Relaxed structures from a DFT study of interstitial H near the interface of Si4O5N2 on Si(001)

They can include metastable forms and reference structures, such as a clean host or a free molecule. Learned potentials proposed many of the starting structures, and made any amorphous part.

A periodic cell (H7N22O54Si154, charge +1), relaxed in r2SCAN:
237
Lattice="11.5491 0 0 0 11.5491 0 -0.5436 -0.5228 28.8671" pbc="T T T"
O 10.902 7.284 0.164
O 0.383 11.345 0.294
O 3.284 11.321 0.31
Si 10.29 11.412 0.486
Si 2.185 3.549 0.645
Si 9.286 3.837 0.559
O 5.128 6.017 0.584
Si 4.557 7.53 0.641
Si 4.926 11.245 0.603
Si 5.184 3.271 0.812
Si 9.454 7.442 0.994
Si 2.256 7.585 0.999
Si 1.831 11.346 1.11
Si 9.551 1.782 1.8
O 5.528 8.063 1.84
Si 9.542 9.574 1.948
Si 5.451 5.225 2.022
Si 1.781 5.522 2.007
Si 5.464 1.441 2.119
Si 1.825 1.821 2.226
Si 9.362 5.51 2.219
Si 5.508 9.661 2.266
Si 1.805 9.416 2.368
Si 7.562 1.695 3.231
Si 11.341 1.851 3.405
Si 7.368 5.598 3.394
Si 11.389 5.553 3.409
Si 7.594 9.665 3.355
Si 3.632 5.554 3.496
Si 11.326 9.452 3.506
Si 3.684 1.714 3.622
Si 3.672 9.563 3.732
Si 7.443 3.622 4.683
Si 7.445 7.625 4.651
Si 7.569 -0.073 4.809
Si 11.369 3.705 4.847
Si 11.345 7.485 4.799
Si 11.355 11.442 4.78
Si 3.678 3.679 4.904
Si 3.679 7.507 4.863
Si 3.631 11.441 5.047
Si 9.365 3.632 6.09
Si 9.358 7.587 6.063
Si 9.468 -0.113 6.184
Si 1.731 3.666 6.239
Si 5.624 3.655 6.206
Si 1.72 7.539 6.188
Si 5.622 7.56 6.174
Si 1.659 11.429 6.25
Si 5.648 11.419 6.215
Si 9.092 5.621 7.312
Si 5.649 5.62 7.53
Si 1.711 9.475 7.538
Si 5.609 9.479 7.55
Si 9.428 9.478 7.515
Si 1.726 1.769 7.616
Si 5.617 1.757 7.591
Si 9.438 1.782 7.575
Si 1.832 5.622 7.564
H 10.513 5.623 8.056
Si 3.679 1.744 8.928
Si 7.524 1.746 8.946
Si 11.363 1.767 8.95
Si 3.744 5.628 8.941
Si 3.648 9.494 8.877
Si 7.526 9.492 8.912
Si 11.357 9.487 8.895
Si 7.488 5.625 8.995
Si 0.123 5.628 9.166
Si -0.18 -0.166 10.32
Si 3.66 -0.173 10.294
Si 7.52 -0.165 10.332
Si 3.701 3.663 10.273
Si 7.526 3.657 10.29
Si -0.152 7.645 10.338
Si 3.678 7.601 10.266
Si 7.538 7.597 10.294
Si -0.155 3.629 10.362
Si 9.432 3.642 11.646
Si 5.593 7.66 11.631
Si 1.765 -0.176 11.696
Si 5.564 -0.165 11.677
Si 9.453 -0.16 11.693
Si 1.808 3.642 11.678
Si 5.606 3.678 11.651
Si 1.784 7.566 11.696
Si 9.46 7.6 11.657
Si 9.484 5.609 12.868
Si 5.541 5.692 12.863
Si 5.569 1.75 13.036
Si 1.763 5.582 12.989
Si 1.758 1.736 13.09
Si 9.446 1.75 13.075
Si 1.816 9.472 13.109
Si 5.621 9.524 13.131
Si 9.451 9.495 13.094
Si 7.516 5.772 14.062
Si -0.209 5.431 14.27
Si 3.702 5.669 14.332
Si 7.484 1.717 14.402
Si -0.148 9.415 14.416
Si -0.18 1.702 14.46
Si 3.685 1.803 14.463
Si 7.559 9.624 14.536
Si 3.724 9.459 14.553
Si 7.329 3.853 15.302
Si -0.123 7.359 15.544
Si 7.53 7.546 15.607
Si -0.18 -0.244 15.827
Si 3.742 -0.105 15.845
Si 3.614 3.802 15.767
Si -0.262 3.606 15.856
Si 3.735 7.47 15.894
Si 7.625 -0.019 16.079
Si 9.067 3.852 16.766
Si 5.626 4.439 16.819
Si 9.487 7.079 16.791
Si 1.683 6.876 16.949
Si 1.749 0.167 17.047
H 1.73 1.666 17.046
Si 5.78 6.793 16.965
Si 1.704 4.367 17.086
Si 5.585 -0.05 17.338
N 9.288 5.422 17.421
Si 9.683 -0.048 17.494
O 8.303 2.751 17.792
O 1.364 7.843 18.242
O 5.366 10.1 18.227
N 5.653 1.338 18.447
O 6.045 3.948 18.362
N 9.772 7.627 18.427
O 10.247 1.113 18.538
O 6.281 6.968 18.519
O 9.468 10.225 18.472
Si 6.904 2.591 18.627
O 1.983 3.699 18.564
Si 9.7 5.998 18.96
Si 1.844 -0.063 19.384
Si 9.382 8.927 19.437
O 11.134 5.432 19.464
N 3.561 -0.113 19.627
O 3.411 8.657 19.572
Si 4.426 9.927 19.57
Si 1.803 8.366 19.705
Si 4.54 1.311 19.812
Si 7.133 7.049 19.901
Si 10.867 1.316 20.048
N 1.045 1.478 19.966
Si 1.923 3.029 20.047
N 7.794 8.653 20.026
O 7.407 2.309 20.128
N 8.48 5.91 20.13
N 1.182 9.982 20.071
N 3.484 2.516 20.584
O 1.352 7.091 20.69
O 7.555 -0.313 20.814
Si 0.441 5.69 20.828
O 10.367 9.016 20.775
O 5.408 9.692 20.831
O 10.595 -0.014 20.916
O 10.143 2.498 20.896
H 6.135 6.818 20.946
O 1.322 4.285 20.985
Si 7.013 9.734 21.084
Si -0.111 10.187 21.194
Si 7.049 1.172 21.253
N 5.368 1.149 21.363
Si 9.007 5.633 21.739
N 10.741 5.858 22.034
H 2.901 0.515 22.1
Si 3.878 1.606 22.09
O 8.615 4.144 22.233
Si 9.253 2.664 22.268
O 8.004 1.636 22.471
O 8.092 6.684 22.564
O 7.318 9.264 22.617
O 0.528 10.37 22.682
Si 7.223 7.807 23.324
O 5.635 7.421 23.366
O 10.187 2.445 23.558
O 3.939 2.049 23.659
H 1.239 4.71 23.745
Si 10.952 6.154 23.723
O 10.791 7.739 24.074
Si 1.001 10.887 24.172
H 7.065 4.37 24.337
N 0.854 5.455 24.311
O 3.216 8.085 24.334
O 2.511 -0.075 24.374
O 9.64 5.525 24.465
O 0.053 0.553 24.643
Si 4.697 7.506 24.682
Si 3.572 1.034 24.919
Si 10.482 1.668 24.94
N 7.828 7.739 24.926
N 0.868 9.48 25.132
N 7.1 4.943 25.169
Si 8.375 6.076 25.319
Si 10.896 8.751 25.343
O 4.909 0.269 25.42
O 4.588 6.022 25.371
O 9.78 9.913 25.427
Si 2.187 8.496 25.541
O 9.197 0.924 25.592
N 5.37 8.614 25.817
O 10.987 2.788 25.979
Si 1.34 5.546 25.964
Si 7.051 8.826 26.034
N 7.264 10.548 26.02
O 3.018 1.94 26.141
Si 5.721 5.139 26.161
O 1.801 7.073 26.219
Si 8.89 11.017 26.23
O 2.466 4.465 26.397
Si 5.926 -0.084 26.648
O 10.866 7.913 26.724
O 2.949 9.374 26.654
N 5.085 3.666 26.79
N 8.858 6.147 26.947
Si 3.391 3.281 27.008
N -0.003 5.254 27.013
Si 4.445 9.097 27.163
O 6.487 1.292 27.302
Si -0.406 3.616 27.346
O 6.278 6.026 27.417
Si 10.447 6.507 27.424
O 7.44 8.377 27.555
O 9.213 11.016 27.827
Si 6.07 2.747 27.916
Si 7.61 6.79 27.941
N 5.089 10.536 27.875
O 0.706 2.822 28.2
O 4.371 7.888 28.219
O 9.881 3.598 28.326
O 7.417 3.445 28.478
H 1.187 7.313 28.516
N 3.178 2.979 28.727

A periodic cell (H7N22O54Si154, charge +1), relaxed in r2SCAN:
237
Lattice="11.5491 0 0 0 11.5491 0 -0.5436 -0.5228 28.8671" pbc="T T T"
O 10.92 7.292 0.159
O 3.314 11.343 0.309
O 0.403 11.361 0.285
Si 10.309 11.424 0.479
Si 2.204 3.56 0.638
Si 9.304 3.847 0.556
O 5.158 6.027 0.584
Si 4.58 7.538 0.642
Si 4.955 11.257 0.605
Si 5.205 3.283 0.81
Si 9.473 7.45 0.99
Si 2.279 7.59 0.992
Si 1.855 11.362 1.098
Si 9.568 1.793 1.795
O 5.547 8.071 1.844
Si 9.56 9.585 1.939
Si 5.477 5.235 2.023
Si 1.799 5.529 2.002
Si 5.493 1.458 2.122
Si 1.843 1.834 2.219
Si 9.384 5.52 2.216
Si 1.828 9.431 2.349
Si 5.537 9.669 2.268
Si 7.591 1.721 3.244
Si 11.358 1.865 3.394
Si 7.394 5.61 3.4
Si 11.411 5.563 3.409
Si 7.622 9.662 3.365
Si 3.652 5.563 3.488
Si 11.35 9.47 3.484
Si 3.703 1.727 3.614
Si 3.689 9.579 3.718
Si 7.502 3.652 4.71
Si 7.503 7.62 4.677
Si 7.588 -0.061 4.802
Si 11.388 3.708 4.843
Si 3.69 7.523 4.846
Si 11.378 7.514 4.777
Si 11.372 11.455 4.764
Si 3.698 3.689 4.899
Si 3.64 11.454 5.037
Si 9.416 3.7 6.138
Si 5.636 7.586 6.146
Si 9.428 7.572 6.087
Si 1.669 -0.114 6.242
Si 9.485 -0.097 6.171
Si 1.75 3.68 6.227
Si 5.652 3.663 6.19
Si 1.74 7.537 6.176
Si 5.659 11.431 6.2
Si 5.589 5.636 7.493
Si 9.484 5.658 7.47
Si 1.712 9.476 7.525
Si 5.612 9.493 7.539
Si 9.459 9.494 7.496
Si 1.727 1.778 7.602
Si 5.611 1.768 7.58
Si 9.479 1.8 7.557
Si 1.746 5.625 7.567
Si 7.537 5.954 8.716
Si 3.676 1.742 8.919
Si 7.542 1.701 8.898
Si 3.689 5.635 8.923
Si 11.363 5.635 8.932
Si 3.648 9.497 8.864
Si 7.543 9.528 8.883
Si 11.365 9.486 8.897
Si 11.375 1.769 8.957
H 7.662 4.739 9.733
Si -0.167 -0.169 10.314
Si 3.659 -0.175 10.285
Si 7.528 -0.169 10.338
Si -0.166 3.684 10.288
Si 3.678 3.665 10.252
Si -0.164 7.591 10.269
Si 3.656 7.6 10.25
Si 7.534 7.669 10.302
Si 7.523 3.359 10.505
Si 1.773 3.652 11.644
Si 9.48 7.595 11.629
Si 5.571 7.655 11.611
Si 1.768 -0.18 11.694
Si 5.56 -0.175 11.669
Si 9.469 -0.173 11.691
Si 9.504 3.597 11.693
Si 5.538 3.656 11.692
Si 1.751 7.556 11.66
Si 9.476 5.607 12.854
Si 5.547 5.696 12.863
Si 1.758 5.582 12.966
Si 1.75 1.744 13.069
Si 5.551 1.718 13.059
Si 9.467 1.71 13.109
Si 1.808 9.455 13.088
Si 5.617 9.511 13.124
Si 9.453 9.477 13.086
Si 7.519 5.765 14.061
Si -0.209 5.426 14.257
Si 3.693 5.666 14.318
Si 7.483 1.707 14.406
Si -0.145 9.405 14.408
Si -0.16 1.683 14.478
Si 3.662 1.793 14.469
Si 3.713 9.448 14.54
Si 7.559 9.614 14.525
Si 7.33 3.846 15.298
Si -0.123 7.35 15.537
Si 7.532 7.541 15.605
Si -0.172 -0.265 15.833
Si 3.736 -0.121 15.841
Si -0.261 3.602 15.85
Si 3.612 3.8 15.759
Si 3.735 7.463 15.886
Si 7.625 -0.031 16.077
Si 9.07 3.847 16.762
Si 5.625 4.434 16.812
Si 9.49 7.074 16.789
Si 1.684 6.872 16.945
H 1.731 1.65 17.046
Si 5.782 6.788 16.962
Si 1.752 0.151 17.053
Si 1.704 4.364 17.082
Si 5.584 -0.058 17.332
N 9.29 5.417 17.417
Si 9.689 -0.056 17.493
O 8.304 2.744 17.784
O 1.368 7.843 18.236
O 5.366 10.092 18.222
N 5.655 1.33 18.441
O 6.045 3.94 18.354
N 9.778 7.621 18.423
O 10.252 1.108 18.534
O 6.285 6.961 18.515
O 9.473 10.219 18.472
Si 6.905 2.585 18.62
O 1.985 3.691 18.557
Si 9.704 5.992 18.957
Si 1.85 -0.07 19.388
Si 9.388 8.921 19.436
O 11.138 5.426 19.459
N 3.567 -0.12 19.628
O 3.416 8.65 19.569
Si 4.431 9.921 19.568
Si 1.807 8.361 19.701
Si 4.545 1.305 19.809
Si 7.137 7.045 19.898
Si 10.871 1.312 20.044
N 1.05 1.472 19.964
Si 1.928 3.023 20.042
N 7.799 8.648 20.021
O 7.41 2.307 20.121
N 8.485 5.906 20.128
N 1.188 9.976 20.072
N 3.491 2.513 20.578
O 1.358 7.084 20.683
O 7.56 -0.315 20.804
Si 0.446 5.685 20.823
O 10.372 9.011 20.775
O 5.415 9.686 20.826
O 10.6 -0.019 20.911
O 10.148 2.495 20.889
H 6.139 6.813 20.942
O 1.327 4.279 20.979
Si 7.02 9.732 21.078
Si 7.056 1.17 21.248
Si -0.106 10.184 21.195
N 5.375 1.147 21.358
Si 9.014 5.632 21.737
N 10.75 5.857 22.03
H 2.907 0.518 22.099
Si 3.886 1.607 22.087
O 8.622 4.143 22.229
Si 9.261 2.663 22.264
O 8.012 1.634 22.464
O 8.101 6.687 22.558
O 7.331 9.267 22.611
O 0.536 10.375 22.681
Si 7.237 7.811 23.321
O 5.648 7.427 23.364
O 10.198 2.446 23.551
O 3.951 2.053 23.654
H 1.241 4.702 23.745
Si 10.966 6.158 23.718
O 10.81 7.743 24.068
Si 1.015 10.893 24.17
H 7.08 4.378 24.332
N 0.868 5.458 24.304
O 3.233 8.097 24.332
O 2.526 -0.071 24.372
O 9.653 5.531 24.459
O 0.07 0.562 24.64
Si 4.712 7.515 24.681
Si 3.588 1.04 24.918
Si 10.497 1.675 24.936
N 7.843 7.746 24.922
N 0.884 9.487 25.13
N 7.114 4.951 25.164
Si 8.39 6.082 25.316
Si 10.912 8.756 25.338
O 4.926 0.276 25.416
O 4.603 6.031 25.369
O 9.796 9.919 25.419
Si 2.203 8.505 25.54
O 9.212 0.93 25.585
N 5.386 8.622 25.815
O 11 2.797 25.972
Si 1.356 5.551 25.958
Si 7.067 8.834 26.03
N 7.281 10.555 26.014
O 3.035 1.947 26.139
Si 5.736 5.148 26.158
O 1.815 7.079 26.211
Si 8.907 11.023 26.223
O 2.483 4.471 26.39
Si 5.945 -0.076 26.643
O 10.881 7.92 26.718
O 2.965 9.379 26.657
N 5.103 3.674 26.785
N 8.874 6.152 26.943
Si 3.409 3.289 27.004
N 0.014 5.261 27.007
Si 4.464 9.106 27.164
O 6.505 1.301 27.296
Si -0.388 3.623 27.341
O 6.295 6.036 27.411
Si 10.464 6.514 27.419
O 7.46 8.385 27.55
O 9.232 11.023 27.819
Si 6.089 2.756 27.912
Si 7.628 6.797 27.938
N 5.111 10.545 27.872
O 0.73 2.831 28.189
O 4.395 7.9 28.222
O 9.903 3.604 28.325
O 7.438 3.455 28.469
H 1.213 7.314 28.507
N 3.199 2.991 28.724

A periodic cell (H7N22O54Si154, charge +1), relaxed in r2SCAN:
237
Lattice="11.5491 0 0 0 11.5491 0 -0.5436 -0.5228 28.8671" pbc="T T T"
O 10.908 7.291 0.158
O 0.393 11.349 0.292
O 3.303 11.324 0.316
Si 10.299 11.417 0.484
Si 2.194 3.555 0.639
Si 9.294 3.844 0.557
O 5.149 6.023 0.582
Si 4.57 7.533 0.642
Si 4.945 11.25 0.612
Si 5.197 3.282 0.81
Si 9.462 7.445 0.992
Si 2.269 7.585 0.997
Si 1.844 11.35 1.108
Si 9.556 1.788 1.795
O 5.544 8.067 1.838
Si 9.547 9.579 1.944
Si 5.469 5.233 2.024
Si 1.788 5.524 2.005
Si 5.484 1.457 2.12
Si 1.834 1.826 2.218
Si 9.372 5.515 2.218
Si 5.529 9.661 2.274
Si 1.815 9.419 2.363
Si 7.58 1.721 3.246
Si 11.348 1.86 3.393
Si 7.384 5.604 3.405
Si 11.399 5.558 3.411
Si 7.612 9.652 3.373
Si 3.644 5.559 3.489
Si 11.334 9.455 3.495
Si 3.696 1.728 3.612
Si 3.683 9.565 3.726
Si 7.489 3.648 4.719
Si 7.491 7.61 4.688
Si 7.575 -0.065 4.799
Si 11.373 3.703 4.843
Si 11.351 7.498 4.793
Si 11.357 11.449 4.762
Si 3.692 3.688 4.901
Si 3.694 7.509 4.857
Si 3.638 11.453 5.03
Si 9.408 3.698 6.144
Si 9.401 7.534 6.115
Si 1.664 -0.1 6.226
Si 9.47 -0.101 6.171
Si 1.737 3.686 6.223
Si 5.637 3.668 6.2
Si 1.73 7.534 6.167
Si 5.635 7.552 6.169
Si 5.652 11.426 6.203
Si 5.637 5.622 7.538
Si 9.413 5.63 7.516
Si 1.721 9.487 7.495
Si 5.605 9.479 7.531
Si 9.437 9.482 7.483
Si 1.718 1.785 7.598
Si 5.616 1.763 7.578
Si 9.447 1.794 7.555
Si 1.736 5.632 7.565
Si 11.368 9.531 8.847
Si 7.528 1.75 8.925
Si 3.672 1.751 8.907
Si 11.357 1.792 8.943
Si 3.688 5.63 8.904
Si 7.532 5.607 8.927
Si 11.337 5.64 8.911
Si 3.641 9.499 8.857
Si 7.53 9.498 8.884
Si 3.675 3.675 10.247
Si -0.143 7.637 10.203
Si 3.639 7.596 10.236
Si 7.466 7.568 10.239
Si 3.654 -0.167 10.272
Si 7.512 -0.165 10.311
Si -0.17 -0.149 10.296
Si -0.173 3.705 10.289
Si 7.501 3.667 10.266
Si 9.436 7.852 11.468
Si 9.426 3.538 11.587
Si 1.768 3.647 11.632
Si 5.583 3.673 11.622
Si 5.55 7.667 11.609
Si 1.761 -0.17 11.68
Si 5.556 -0.161 11.656
Si 9.454 -0.175 11.659
Si 1.732 7.565 11.653
H 9.967 6.443 12.029
Si 5.506 5.69 12.825
Si 1.749 5.577 12.95
Si 5.554 1.754 13.016
Si 9.454 5.327 13.031
Si 1.743 1.749 13.061
Si 9.442 1.704 13.072
Si 1.805 9.465 13.074
Si 5.601 9.528 13.11
Si 9.445 9.522 13.123
Si 7.464 5.831 14.046
Si -0.163 5.384 14.319
Si 3.681 5.675 14.312
Si 7.47 1.725 14.38
Si 3.669 1.805 14.44
Si -0.135 9.402 14.408
Si -0.179 1.684 14.453
Si 3.705 9.459 14.534
Si 7.53 9.643 14.528
Si 7.348 3.873 15.271
Si -0.131 7.348 15.54
Si 7.527 7.576 15.616
Si 3.614 3.803 15.745
Si -0.184 -0.258 15.824
Si 3.729 -0.103 15.825
Si -0.245 3.565 15.89
Si 3.725 7.473 15.879
Si 7.614 -0.001 16.071
Si 9.072 3.852 16.759
Si 5.63 4.449 16.791
Si 9.485 7.078 16.791
Si 1.681 6.871 16.947
Si 1.745 0.159 17.042
H 1.716 1.658 17.038
Si 5.771 6.801 16.958
Si 1.72 4.358 17.093
Si 5.571 -0.045 17.324
N 9.286 5.422 17.416
Si 9.678 -0.048 17.488
O 8.291 2.744 17.76
O 1.36 7.844 18.234
O 5.357 10.102 18.21
O 6.048 3.95 18.329
N 5.641 1.341 18.434
N 9.773 7.626 18.422
O 10.245 1.114 18.53
O 6.281 6.965 18.509
O 9.461 10.222 18.462
Si 6.896 2.589 18.608
O 2.013 3.696 18.567
Si 9.7 5.996 18.958
Si 1.843 -0.065 19.38
Si 9.38 8.928 19.433
O 11.135 5.431 19.457
N 3.56 -0.113 19.619
O 3.409 8.657 19.559
Si 4.424 9.928 19.559
Si 1.801 8.366 19.699
Si 4.538 1.311 19.808
Si 7.131 7.047 19.896
Si 10.866 1.318 20.041
N 1.045 1.478 19.957
Si 1.928 3.026 20.05
N 7.792 8.651 20.016
O 7.406 2.31 20.106
N 8.479 5.909 20.125
N 1.181 9.981 20.067
N 3.486 2.512 20.588
O 1.353 7.089 20.68
O 7.558 -0.313 20.794
Si 0.44 5.69 20.824
O 10.365 9.019 20.769
O 5.409 9.692 20.816
O 10.595 -0.014 20.905
O 10.145 2.502 20.886
H 6.13 6.815 20.935
O 1.32 4.283 20.979
Si 7.013 9.735 21.074
Si 7.054 1.173 21.236
Si -0.111 10.189 21.193
N 5.375 1.147 21.352
Si 9.007 5.637 21.738
N 10.742 5.862 22.028
H 2.916 0.504 22.098
Si 3.888 1.6 22.091
O 8.615 4.147 22.224
Si 9.257 2.668 22.262
O 8.009 1.637 22.452
O 8.09 6.694 22.55
O 7.321 9.27 22.606
O 0.53 10.379 22.677
Si 7.226 7.815 23.321
O 5.638 7.432 23.361
O 10.19 2.447 23.551
O 3.951 2.047 23.655
Si 10.957 6.161 23.718
H 1.223 4.694 23.75
O 10.8 7.746 24.066
Si 1.006 10.894 24.17
H 7.071 4.375 24.331
N 0.858 5.459 24.304
O 3.223 8.097 24.33
O 2.516 -0.069 24.37
O 9.639 5.533 24.451
O 0.06 0.562 24.636
Si 4.702 7.515 24.681
Si 3.58 1.036 24.922
Si 10.486 1.675 24.937
N 7.834 7.747 24.92
N 0.875 9.487 25.127
N 7.104 4.951 25.161
Si 8.379 6.082 25.315
Si 10.902 8.757 25.338
O 4.915 0.269 25.42
O 4.594 6.029 25.364
O 9.786 9.92 25.418
Si 2.194 8.505 25.539
O 9.202 0.929 25.584
N 5.376 8.62 25.816
O 10.988 2.798 25.972
Si 1.347 5.551 25.959
Si 7.057 8.832 26.032
N 7.271 10.554 26.017
O 3.025 1.947 26.137
Si 5.726 5.146 26.156
O 1.806 7.079 26.209
Si 8.898 11.022 26.227
O 2.474 4.47 26.387
Si 5.934 -0.08 26.649
O 10.872 7.918 26.716
O 2.956 9.381 26.653
N 5.093 3.672 26.783
N 8.865 6.151 26.94
Si 3.4 3.288 27.006
N 0.004 5.26 27.006
Si 4.452 9.104 27.166
O 6.494 1.299 27.296
Si -0.397 3.622 27.343
O 6.286 6.035 27.407
Si 10.454 6.513 27.419
O 7.451 8.382 27.551
O 9.227 11.02 27.821
Si 6.08 2.756 27.912
Si 7.619 6.794 27.939
N 5.1 10.54 27.876
O 0.723 2.829 28.187
O 4.378 7.893 28.218
O 9.896 3.603 28.328
O 7.431 3.453 28.464
H 1.204 7.312 28.512
N 3.19 2.989 28.723

A periodic cell (H7N22O54Si154, charge +1), relaxed in r2SCAN:
237
Lattice="11.5491 0 0 0 11.5491 0 -0.5436 -0.5228 28.8671" pbc="T T T"
O 10.914 7.294 0.157
O 3.306 11.33 0.312
O 0.395 11.358 0.284
Si 10.301 11.423 0.478
Si 2.197 3.559 0.636
Si 9.298 3.848 0.555
O 5.151 6.026 0.58
Si 4.572 7.537 0.638
Si 4.948 11.254 0.606
Si 5.199 3.284 0.809
Si 9.467 7.45 0.989
Si 2.268 7.588 0.986
Si 1.845 11.354 1.1
Si 9.56 1.792 1.793
O 5.543 8.07 1.838
Si 9.55 9.583 1.938
Si 5.47 5.237 2.021
Si 1.788 5.529 1.999
Si 5.485 1.458 2.119
Si 1.834 1.829 2.214
Si 9.375 5.52 2.215
Si 1.809 9.42 2.349
Si 5.53 9.665 2.269
Si 7.583 1.722 3.242
Si 11.35 1.862 3.392
Si 7.386 5.61 3.401
Si 11.401 5.564 3.408
Si 7.616 9.655 3.368
Si 3.642 5.565 3.483
Si 11.333 9.46 3.493
Si 3.693 1.727 3.609
Si 3.674 9.568 3.71
Si 7.492 3.652 4.71
Si 7.498 7.615 4.686
Si 7.58 -0.063 4.797
Si 11.378 3.707 4.838
Si 3.689 7.519 4.849
Si 11.354 7.504 4.792
Si 11.358 11.452 4.763
Si 3.688 3.692 4.89
Si 3.621 11.446 5.021
Si 9.411 3.705 6.136
Si 9.408 7.542 6.119
Si 1.657 -0.11 6.237
Si 9.473 -0.102 6.176
Si 1.74 3.688 6.22
Si 5.635 3.676 6.184
Si 1.732 7.542 6.168
Si 5.633 7.572 6.155
Si 5.641 11.409 6.175
Si 5.576 1.751 7.53
Si 5.627 5.638 7.513
Si 9.434 5.63 7.515
Si 1.707 9.481 7.519
Si 5.611 9.487 7.535
Si 9.445 9.486 7.497
Si 1.709 1.787 7.596
Si 9.449 1.807 7.551
Si 1.745 5.635 7.558
Si 3.665 1.749 8.906
Si 7.488 1.714 8.861
Si 3.696 5.646 8.901
Si 7.531 5.698 8.893
Si 11.361 5.651 8.916
Si 3.645 9.502 8.856
Si 7.536 9.507 8.892
Si 11.359 9.494 8.889
Si 11.354 1.777 8.954
Si 7.238 3.698 10.061
Si 3.693 3.682 10.236
Si 3.659 7.605 10.242
Si -0.165 -0.159 10.307
Si 3.658 -0.167 10.274
Si 7.516 -0.148 10.318
Si -0.08 3.706 10.27
Si -0.162 7.601 10.264
Si 7.524 7.611 10.279
H 8.607 3.324 10.779
Si 9.469 7.641 11.606
Si 5.575 7.677 11.603
Si 1.771 -0.17 11.685
Si 5.56 -0.161 11.656
Si 9.464 -0.145 11.669
Si 1.822 3.661 11.652
Si 5.558 3.692 11.67
Si 1.754 7.568 11.651
Si 9.74 3.655 11.828
Si 5.529 5.722 12.852
Si 9.463 5.685 12.869
Si 5.578 1.743 13.025
Si 1.763 5.599 12.963
Si 1.77 1.749 13.066
Si 9.486 1.71 13.126
Si 1.811 9.466 13.081
Si 5.617 9.53 13.115
Si 9.449 9.51 13.077
Si 7.495 5.779 14.061
Si -0.204 5.435 14.257
Si 3.692 5.682 14.322
Si 7.488 1.728 14.401
Si -0.146 9.419 14.396
Si -0.135 1.688 14.486
Si 3.69 1.813 14.452
Si 3.717 9.464 14.534
Si 7.558 9.632 14.518
Si 7.332 3.862 15.299
Si -0.122 7.367 15.533
Si 7.531 7.558 15.601
Si -0.162 -0.262 15.836
Si 3.748 -0.102 15.83
Si 3.617 3.813 15.756
Si -0.257 3.611 15.851
Si 3.737 7.482 15.885
Si 7.631 -0.016 16.071
Si 9.072 3.859 16.76
Si 5.626 4.449 16.813
Si 9.489 7.085 16.784
Si 1.687 6.885 16.941
Si 1.765 0.164 17.048
H 1.735 1.663 17.041
Si 5.782 6.804 16.96
Si 1.709 4.376 17.079
Si 5.589 -0.043 17.328
N 9.294 5.429 17.413
Si 9.693 -0.044 17.489
O 8.306 2.756 17.779
O 1.366 7.855 18.232
O 5.37 10.106 18.216
N 5.657 1.344 18.437
O 6.049 3.954 18.353
N 9.777 7.634 18.417
O 10.256 1.12 18.529
O 6.288 6.974 18.512
O 9.471 10.232 18.466
Si 6.908 2.597 18.618
O 1.989 3.703 18.554
Si 9.707 6.005 18.954
Si 1.854 -0.058 19.384
Si 9.387 8.933 19.432
O 11.142 5.44 19.454
N 3.571 -0.108 19.624
O 3.418 8.663 19.559
Si 4.434 9.932 19.562
Si 1.809 8.373 19.697
Si 4.548 1.317 19.807
Si 7.14 7.055 19.896
Si 10.874 1.322 20.04
N 1.053 1.483 19.958
Si 1.931 3.035 20.039
N 7.8 8.659 20.019
O 7.414 2.315 20.117
N 8.488 5.916 20.123
N 1.19 9.988 20.067
N 3.493 2.523 20.576
O 1.36 7.096 20.678
O 7.562 -0.306 20.803
Si 0.448 5.697 20.82
O 10.375 9.022 20.767
O 5.416 9.696 20.821
O 10.602 -0.009 20.905
O 10.151 2.505 20.887
H 6.14 6.823 20.938
O 1.329 4.29 20.974
Si 7.021 9.74 21.077
Si 7.058 1.179 21.245
Si -0.104 10.194 21.191
N 5.377 1.158 21.355
Si 9.015 5.641 21.734
N 10.75 5.867 22.026
H 2.909 0.524 22.093
Si 3.888 1.615 22.085
O 8.623 4.152 22.223
Si 9.262 2.672 22.261
O 8.014 1.643 22.461
O 8.099 6.696 22.551
O 7.328 9.273 22.609
O 0.536 10.382 22.676
Si 7.233 7.817 23.319
O 5.645 7.433 23.36
O 10.198 2.453 23.549
O 3.952 2.057 23.652
H 1.232 4.701 23.745
Si 10.963 6.163 23.716
O 10.806 7.748 24.066
Si 1.012 10.898 24.168
H 7.077 4.378 24.33
N 0.864 5.462 24.302
O 3.229 8.099 24.328
O 2.522 -0.065 24.366
O 9.647 5.536 24.451
O 0.065 0.566 24.637
Si 4.708 7.517 24.678
Si 3.584 1.044 24.916
Si 10.492 1.679 24.934
N 7.839 7.749 24.92
N 0.88 9.491 25.125
N 7.11 4.953 25.16
Si 8.386 6.085 25.313
Si 10.907 8.761 25.337
O 4.92 0.277 25.415
O 4.599 6.032 25.363
O 9.791 9.923 25.417
Si 2.199 8.508 25.536
O 9.206 0.932 25.58
N 5.381 8.623 25.814
O 10.992 2.801 25.971
Si 1.352 5.554 25.956
Si 7.062 8.835 26.029
N 7.275 10.557 26.012
O 3.03 1.951 26.135
Si 5.732 5.149 26.154
O 1.81 7.082 26.206
Si 8.902 11.026 26.222
O 2.479 4.474 26.388
Si 5.938 -0.075 26.644
O 10.877 7.923 26.716
O 2.961 9.383 26.651
N 5.098 3.676 26.783
N 8.87 6.155 26.939
Si 3.404 3.291 27.004
N 0.008 5.264 27.004
Si 4.457 9.107 27.162
O 6.498 1.303 27.295
Si -0.394 3.626 27.341
O 6.291 6.038 27.407
Si 10.459 6.517 27.417
O 7.456 8.386 27.548
O 9.226 11.026 27.817
Si 6.084 2.758 27.911
Si 7.623 6.798 27.936
N 5.104 10.545 27.872
O 0.725 2.832 28.184
O 4.384 7.899 28.218
O 9.899 3.607 28.326
O 7.434 3.456 28.464
H 1.207 7.311 28.499
N 3.193 2.991 28.722
